Crystal record: Mg5C2Te (P4/mmm)

The formula and the starting structure were drawn at random, so another structure may well be more stable.

The geometry is from PBE (VASP, 520 eV cutoff) under symmetry constraints. Single-point runs followed with G0W0@PBE (VASP) and r2SCAN (VASP). Values from the machine-learned potential PET-OMat-S follow a separate relaxation.

Computing times, on virtual CPUs of a shared server
Method | k-points | One run
PBE (VASP) | 6×6×3 | not given
r2SCAN (VASP) | 6×6×3 | not given
HSE06@PBE (GPAW) | 4×4×2 | 3.4 min on 2 CPUs
G0W0@PBE (VASP) | 3×3×1 | not given
PET-OMat-S | n/a | under 1 s on 1 CPU
One run is the wall time to compute the 8-atom cell from scratch, at fixed geometry with those k-points, plus any analysis of its bands, orbitals and charges, which differs between methods.

The G0W0@PBE k-mesh misses a band edge, which was reached by a step of 0.39 eV along the PBE bands. Spin-orbit coupling is left out of the properties listed below, though the crystal holds Te. The formation energy's elemental references include diamond-cubic C.

The crystal is tetragonal (P4/mmm). Its primitive cell in extended XYZ format, in Å:
8
Lattice="4.2367 0 0 0 4.2367 0 0 0 9.6176" pbc="T T T"
C 2.118 2.118 2.709
C 2.118 2.118 6.909
Mg 2.118 0 2.128
Mg 0 2.118 2.128
Mg 2.118 2.118 4.809
Mg 0 2.118 7.489
Mg 2.118 0 7.489
Te 0 0 0

Property | Method and value
Band gap (eV) | PBE gives 0.11, G0W0@PBE gives 0.49, r2SCAN gives 0.42
Formation energy (eV/atom) | PBE gives 0.062, PET-OMat-S gives 0.076
Volume per atom (Å³) | PBE gives 21.58, PET-OMat-S gives 21.63
Bulk modulus (GPa) | PBE gives 54, PET-OMat-S gives 51
Shear modulus (GPa) | PBE gives 25, PET-OMat-S gives 26
Debye temperature from elasticity (K) | PBE gives 371, PET-OMat-S gives 377
Highest TO phonon at Γ (cm⁻¹) | PBE gives 604, PET-OMat-S gives 611

The hybrid HSE06@PBE in the program GPAW disagrees on the band gap, giving 0.75 eV.

At 0 K, PBE finds no imaginary vibration at the zone centre. In PBE it is unstable against its elements.